Relaxed crystal structures

BaAlO2(O2) (P-3m1), relaxed in r2SCAN:
{"group": "P-3m1", "cell": {"a": 5.619, "c": 7.865}, "sites": [["Ba", "1a", 0, 0, 0], ["Ba", "2d", "1/3", "2/3", 0.3582], ["Al", "1b", 0, 0, 0.5], ["Al", "2d", "1/3", "2/3", 0.7523], ["O", "6i", 0.1659, 0.8341, 0.6465], ["O", "6i", 0.4971, 0.5029, 0.9137]]}

BaAlO2(O2) (P1), relaxed in r2SCAN:
{"group": "P1", "cell": {"a": 5.226, "b": 5.23, "c": 15.982, "alpha": 97.48, "beta": 91.54, "gamma": 119.9}, "sites": [["Ba", "1a", 0, 0, 0], ["Ba", "1a", 0.1052, 0.1587, 0.2643], ["Ba", "1a", 0.4757, 0.046, 0.4973], ["Ba", "1a", 0.8895, 0.8395, 0.7347], ["Al", "1a", 0.2967, 0.6036, 0.8898], ["Al", "1a", 0.3724, 0.7336, 0.1118], ["Al", "1a", 0.6284, 0.2667, 0.8882], ["Al", "1a", 0.7042, 0.3966, 0.11], ["O", "1a", 0.0342, 0.2422, 0.4361], ["O", "1a", 0.0476, 0.7225, 0.1425], ["O", "1a", 0.3154, 0.9123, 0.8513], ["O", "1a", 0.3358, 0.6732, 0.0006], ["O", "1a", 0.381, 0.8104, 0.3254], ["O", "1a", 0.4123, 0.4455, 0.1436], ["O", "1a", 0.4538, 0.2347, 0.6656], ["O", "1a", 0.5381, 0.706, 0.3594], ["O", "1a", 0.5929, 0.5589, 0.8578], ["O", "1a", 0.6324, 0.6628, 0.5567], ["O", "1a", 0.661, 0.3244, 0.9992], ["O", "1a", 0.6874, 0.0873, 0.1471], ["O", "1a", 0.717, 0.2452, 0.6653], ["O", "1a", 0.8973, 0.6934, 0.5532], ["O", "1a", 0.9023, 0.3652, 0.3984], ["O", "1a", 0.953, 0.277, 0.8572]]}

Ba2Al2O3(O2)2 (C2), no spin, relaxed in r2SCAN:
{"group": "C2", "cell": {"a": 9.17, "b": 5.224, "c": 7.858, "beta": 112.5}, "sites": [["Ba", "4c", 0.0953, 0, 0.3], ["Al", "4c", 0.1874, 0.475, 0.061], ["O", "2a", 0, 0.3439, 0], ["O", "4c", 0.1725, 0.5046, 0.3775], ["O", "4c", 0.1941, 0.8054, 0.0304], ["O", "4c", 0.2087, 0.9072, 0.6942]]}

BaAlO2(O2) (P-1), relaxed in r2SCAN:
{"group": "P-1", "cell": {"a": 5.28, "b": 5.264, "c": 15.938, "alpha": 90.16, "beta": 78.4, "gamma": 120.03}, "sites": [["Ba", "1a", 0, 0, 0], ["Ba", "1g", 0, 0.5, 0.5], ["Ba", "2i", 0.7791, 0.8796, 0.2689], ["Al", "2i", 0.241, 0.6269, 0.1134], ["Al", "2i", 0.5797, 0.2956, 0.1118], ["O", "2i", 0.322, 0.6626, 0.0007], ["O", "2i", 0.2462, 0.9514, 0.1444], ["O", "2i", 0.8778, 0.3149, 0.1513], ["O", "2i", 0.5265, 0.5902, 0.1428], ["O", "2i", 0.1852, 0.4373, 0.3252], ["O", "2i", 0.1693, 0.6821, 0.3185], ["O", "2i", 0.5369, 0.5205, 0.4574], ["O", "2i", 0.5358, 0.0165, 0.4573]]}

BaAlO2(O2) (P-1), relaxed in r2SCAN:
{"group": "P-1", "cell": {"a": 5.284, "b": 5.255, "c": 15.57, "alpha": 89.89, "beta": 89.92, "gamma": 119.87}, "sites": [["Ba", "1a", 0, 0, 0], ["Ba", "1g", 0, 0.5, 0.5], ["Ba", "2i", -0.0027, -0.0023, 0.2669], ["Al", "2i", 0.3331, 0.6602, 0.1122], ["Al", "2i", 0.6644, 0.326, 0.1122], ["O", "2i", 0.3435, 0.6714, 0], ["O", "2i", 0.3648, -0.007, 0.1482], ["O", "2i", -0.0017, 0.3502, 0.1402], ["O", "2i", 0.6316, 0.6263, 0.1484], ["O", "2i", 0.1444, 0.5746, 0.3205], ["O", "2i", 0.8511, 0.4243, 0.3205], ["O", "2i", 0.0005, 0.0005, 0.4573], ["O", "2i", 0.5002, 1.0001, 0.4579]]}

BaAlO2(O2) (P1), relaxed in r2SCAN:
{"group": "P1", "cell": {"a": 5.222, "b": 5.173, "c": 40.464, "alpha": 89.93, "beta": 88.75, "gamma": 120.07}, "sites": [["Ba", "1a", 0.963, 0.981, 0.056], ["Ba", "1a", -0.0186, -0.0057, 0.9465], ["Ba", "1a", 0.9479, 0.9893, 0.165], ["Ba", "1a", -0.0021, 0.0145, 0.8375], ["Ba", "1a", 0.9053, 0.9862, 0.2742], ["Ba", "1a", 0.0398, 0.0626, 0.7283], ["Ba", "1a", 0.0903, 0.5727, 0.3583], ["Ba", "1a", 0.8536, 0.4449, 0.6442], ["Ba", "1a", 0.2904, 0.2531, 0.4502], ["Ba", "1a", 0.6968, 0.7883, 0.5513], ["Al", "1a", 0.2967, 0.6437, 0.0132], ["Al", "1a", 0.6471, 0.3193, 0.9892], ["Al", "1a", 0.295, 0.6518, 0.0987], ["Al", "1a", 0.6519, 0.3313, 0.9036], ["Al", "1a", 0.621, 0.3058, 0.1228], ["Al", "1a", 0.3256, 0.6583, 0.8795], ["Al", "1a", 0.6012, 0.317, 0.2083], ["Al", "1a", 0.3438, 0.691, 0.7941], ["Al", "1a", 0.2739, 0.6486, 0.2311], ["Al", "1a", 0.6703, 0.3512, 0.7713], ["O", "1a", 0.2623, 0.668, 0.056], ["O", "1a", 0.6865, 0.3806, 0.9464], ["O", "1a", 0.5556, 0.2597, 0.1656], ["O", "1a", 0.391, 0.6754, 0.8367], ["O", "1a", 0.3311, -0.0307, -0.004], ["O", "1a", -0.0301, 0.3232, 0.0014], ["O", "1a", 0.61, 0.6093, 0.0061], ["O", "1a", 0.6175, 0.9816, 0.1093], ["O", "1a", 0.9722, 0.6211, 0.1164], ["O", "1a", 0.3328, 0.3399, 0.1065], ["O", "1a", 0.6153, -0.0177, 0.8958], ["O", "1a", -0.0235, 0.6235, 0.8858], ["O", "1a", 0.3305, 0.3384, 0.8932], ["O", "1a", 0.3085, 1, 0.2274], ["O", "1a", 0.9481, 0.3596, 0.216], ["O", "1a", 0.5897, 0.6448, 0.2163], ["O", "1a", 0.3538, 0.03, 0.7863], ["O", "1a", -0.0057, 0.3868, 0.7864], ["O", "1a", 0.6338, 0.6669, 0.7747], ["O", "1a", 0.3023, 0.5734, 0.2739], ["O", "1a", 0.641, 0.2459, 0.7286], ["O", "1a", 1.0417, 0.5647, 0.2907], ["O", "1a", -0.0993, 0.501, 0.7117], ["O", "1a", 0.6544, 0.7087, 0.3385], ["O", "1a", 0.6528, 0.9654, 0.3358], ["O", "1a", 0.2879, 0.3039, 0.6642], ["O", "1a", 0.2912, 0.0478, 0.6665], ["O", "1a", 0.2431, 0.1514, 0.3814], ["O", "1a", 0.4759, 0.1415, 0.3919], ["O", "1a", 0.6987, 0.8666, 0.6203], ["O", "1a", 0.479, 0.8934, 0.6085], ["O", "1a", -0.0797, 0.7089, 0.4171], ["O", "1a", 0.1515, 0.6895, 0.4267], ["O", "1a", 1.0506, 0.3059, 0.5874], ["O", "1a", 0.8327, 0.3402, 0.5762], ["O", "1a", 0.7239, 0.8687, 0.4789], ["O", "1a", 0.7246, 0.0997, 0.4652], ["O", "1a", 0.2201, 0.8194, 0.5285], ["O", "1a", 0.2608, 0.2706, 0.5197], ["O", "1a", 0.4029, 0.1091, 0.5206]]}

BaAlO2(O2) (P1), relaxed in r2SCAN:
{"group": "P1", "cell": {"a": 5.212, "b": 5.199, "c": 15.409, "alpha": 91.1, "beta": 91.11, "gamma": 61.03}, "sites": [["Ba", "1a", 0, 0, 0], ["Ba", "1a", -0.0081, -0.0092, 0.729], ["Ba", "1a", 0.6181, 0.6507, 0.4924], ["Ba", "1a", 1.007, 0.0115, 0.2712], ["Al", "1a", 0.3419, 0.3338, 0.114], ["Al", "1a", 0.3265, 0.3289, 0.8874], ["Al", "1a", 0.676, 0.668, 0.1131], ["Al", "1a", 0.6606, 0.6629, 0.8859], ["O", "1a", 0.2215, 0.1881, 0.5776], ["O", "1a", -0.0095, 0.3544, 0.854], ["O", "1a", 0.3764, 0.6373, 0.1512], ["O", "1a", 0.3368, 0.33, 1.0007], ["O", "1a", 0.3486, 0.6376, 0.8538], ["O", "1a", 0.5174, 1.0251, 0.3511], ["O", "1a", 0.5661, 0.5229, 0.6568], ["O", "1a", 0.6231, 0.1254, 0.4139], ["O", "1a", 0.6486, 1.0046, 0.1466], ["O", "1a", 0.7557, 0.6296, 0.6652], ["O", "1a", 0.6693, 0.6674, 0.9996], ["O", "1a", 0.6252, -0.0012, 0.8505], ["O", "1a", 1.0088, 0.5259, 0.3522], ["O", "1a", 1.0638, 0.0739, 0.5436], ["O", "1a", 1.0071, 0.3651, 0.1466], ["O", "1a", 1.1105, 0.6303, 0.4149]]}
